Tetragonal Pb3Sc2O6 from first principles

Pb3Sc2O6 was built from Sr3Sc2O6 (I4/mmm; itself a constructed crystal) by replacing Sr by Pb.

Structure relaxed by HSE06 in the program VASP. Also run on that structure: mBJ (VASP). Relaxed separately: r2SCAN (VASP) and the machine-learned potential MACE-MPA-0.

Computing times, on virtual CPUs of a shared Intel Xeon server
Method | k-points | One run
HSE06 (VASP) | 3×3×3 | 4.9 min on 16 CPUs
r2SCAN (VASP) | 6×6×6 | 4.4 min on 2 CPUs
mBJ (VASP) | 6×6×6 | 7.4 min on 1 CPU
DD-RSH-CAM (VASP) | 4×4×4 | 36 min on 16 CPUs
MACE-MPA-0 | n/a | under 1 s on 1 CPU
One run is the wall time to compute the 11-atom cell from scratch, at fixed geometry with those k-points, plus any analysis of its bands, orbitals and charges, which differs between methods. One run of DD-RSH-CAM (VASP) leaves out the run for its permittivity. Semilocal runs correct the energies, forces and stresses of HSE06 (VASP) for a coarse k-mesh, and a single run's time leaves them out.

A machine-learned potential finds that this structure, once disturbed, distorts and gains at least 36 meV per atom. Spin-orbit coupling is left out of the properties listed below, though the crystal holds Pb. The HSE06 k-mesh is coarse, which can put its gap about 0.1 eV off.

data_Pb3Sc2O6
_symmetry_space_group_name_H-M 'I4/mmm'
_symmetry_Int_Tables_number 139
_cell_length_a 4.074
_cell_length_b 4.074
_cell_length_c 20.417
_cell_angle_alpha 90
_cell_angle_beta 90
_cell_angle_gamma 90
loop_
_atom_site_label
_atom_site_fract_x
_atom_site_fract_y
_atom_site_fract_z
O1 0 0 0.2998
O2 0 0.5 0.0837
Sc1 0 0 0.3969
Pb1 0 0 0
Pb2 0 0 0.1843

Sc has 5 O at 1.98 to 2.07 Å.

Property | Method and value
Band gap (eV) | HSE06 gives 2.21, r2SCAN gives 1.65, mBJ gives 2.28
Formation energy (eV/atom) | HSE06 gives −2.074, r2SCAN gives −2.246, MACE-MPA-0 gives −2.186
Volume per atom (Å³) | HSE06 gives 15.40, r2SCAN gives 15.45, MACE-MPA-0 gives 15.86
Harmonic-mean electron mass (m_e) | r2SCAN gives 0.438, mBJ gives 0.496
Harmonic-mean hole mass (m_e) | r2SCAN gives 0.97, mBJ gives 1.21
Highest TO phonon at Γ (cm⁻¹) | MACE-MPA-0 gives 566

In HSE06 the gap is direct.

At 0 K, PBEsol in the program VASP finds it unstable, with imaginary vibration at the zone centre (down to 87i cm⁻¹).